Relaxed structures: P-6m2 WC(10-10) on P63/mmc InSe(0001)

5 cells of WC(10-10) on 3 of InSe(0001), with [1-213] along [11-20]; the film is strained by +3.5% and −1.1% in the plane and −0.8% along its normal. The learned potential PET-MAD placed the film on the substrate, for up to three pairs of terminations. DFT then relaxed up to 6 Å on each side of the interface, with the rest of the substrate held and the rest of the film rigid, and the same atoms of each slab alone.

The interface (25 C, 18 In, 18 Se and 25 W atoms), relaxed in r2SCAN+rVV10:
86
Lattice="4.0256 0 0 -2.0128 10.4589 0 0 0 50.4" pbc="T T F"
Se 0.006 2.33 7.091
Se 2.019 5.816 7.091
Se 0.006 9.303 7.091
In 2.019 1.17 8.361
In 0.006 4.656 8.361
In 2.019 8.142 8.361
In 2.013 1.162 11.158
In 0 4.648 11.158
In 2.013 8.135 11.158
Se 0 2.324 12.426
Se 2.013 5.811 12.426
Se 0 9.297 12.426
Se 2.013 1.162 15.555
Se 0 4.648 15.555
Se 2.013 8.135 15.555
In 0 2.324 16.823
In 2.013 5.811 16.823
In 0 9.297 16.823
In 0 2.324 19.614
In 2.013 5.811 19.614
In 0 9.297 19.614
Se 2.013 1.162 20.881
Se 0 4.648 20.881
Se 2.013 8.135 20.881
Se 0 2.324 24.01
Se 2.013 5.811 24.01
Se 0 9.297 24.01
In 2.012 1.164 25.271
In -0.002 4.651 25.282
In 2.012 8.133 25.274
In 1.999 1.169 28.052
In -0.019 4.665 28.072
In 1.995 8.131 28.061
Se -0.014 2.333 29.322
Se -0.017 9.297 29.318
Se 1.989 5.817 29.352
C 1.6 3.714 32.428
C -0.403 5.819 32.435
C 1.612 7.924 32.428
C 3.61 1.621 32.453
C -0.411 10.013 32.458
W 1.609 1.639 33.045
W -0.408 3.735 33.038
W 1.6 5.817 33.031
W -0.412 7.904 33.035
W 1.607 9.999 33.045
C 0.595 0.588 34.746
C 2.611 2.683 34.741
C 0.599 4.775 34.733
C 2.61 6.865 34.732
C 0.595 8.953 34.74
W 2.608 0.59 35.564
W 0.597 2.684 35.563
W 2.611 4.773 35.56
W 0.597 6.862 35.56
W -1.417 8.954 35.563
C 3.616 1.634 37.232
C 1.604 3.726 37.232
C -0.409 5.817 37.232
C 1.604 7.909 37.232
C -0.409 10.001 37.232
W 1.601 1.637 38.064
W -0.412 3.729 38.064
W 1.601 5.821 38.064
W -0.412 7.912 38.064
W 1.601 10.004 38.064
C 0.594 0.589 39.723
C 2.606 2.68 39.723
C 0.594 4.772 39.723
C 2.606 6.864 39.723
C 0.594 8.956 39.723
W 2.607 0.593 40.574
W 0.594 2.684 40.574
W 2.607 4.776 40.574
W 0.594 6.868 40.574
W -1.419 8.96 40.574
C 3.612 1.638 42.275
C 1.6 3.73 42.275
C -0.413 5.822 42.275
C 1.6 7.913 42.275
C -0.413 10.005 42.275
W 1.601 1.64 42.982
W -0.412 3.732 42.982
W 1.601 5.823 42.982
W -0.412 7.915 42.982
W 1.601 10.007 42.982

The strained slab of P-6m2 WC(10-10) alone (25 C and 25 W atoms), relaxed in r2SCAN+rVV10:
50
Lattice="4.0256 0 0 -2.0128 10.4589 0 0 0 24" pbc="T T F"
C 3.583 1.629 6.731
C 1.57 3.721 6.731
C -0.443 5.813 6.731
C 1.57 7.905 6.731
C -0.443 9.996 6.731
W 1.57 1.629 7.324
W -0.443 3.721 7.324
W 1.57 5.813 7.324
W -0.443 7.905 7.324
W 1.57 9.997 7.324
C 0.564 0.583 9.023
C 2.577 2.675 9.023
C 0.564 4.767 9.023
C 2.577 6.859 9.023
C 0.564 8.95 9.023
W 2.577 0.583 9.848
W 0.564 2.675 9.848
W 2.577 4.767 9.848
W 0.564 6.859 9.848
W -1.449 8.95 9.848
C 3.584 1.628 11.517
C 1.571 3.72 11.517
C -0.441 5.811 11.517
C 1.571 7.903 11.517
C -0.441 9.995 11.517
W 1.569 1.631 12.349
W -0.444 3.723 12.349
W 1.569 5.815 12.349
W -0.444 7.906 12.349
W 1.569 9.998 12.349
C 0.561 0.583 14.008
C 2.574 2.674 14.008
C 0.561 4.766 14.008
C 2.574 6.858 14.008
C 0.561 8.95 14.008
W 2.575 0.587 14.859
W 0.562 2.679 14.859
W 2.575 4.77 14.859
W 0.562 6.862 14.859
W -1.451 8.954 14.859
C 3.58 1.632 16.559
C 1.567 3.724 16.559
C -0.445 5.816 16.559
C 1.567 7.907 16.559
C -0.445 9.999 16.559
W 1.569 1.634 17.267
W -0.444 3.726 17.267
W 1.569 5.817 17.267
W -0.444 7.909 17.267
W 1.569 10.001 17.267
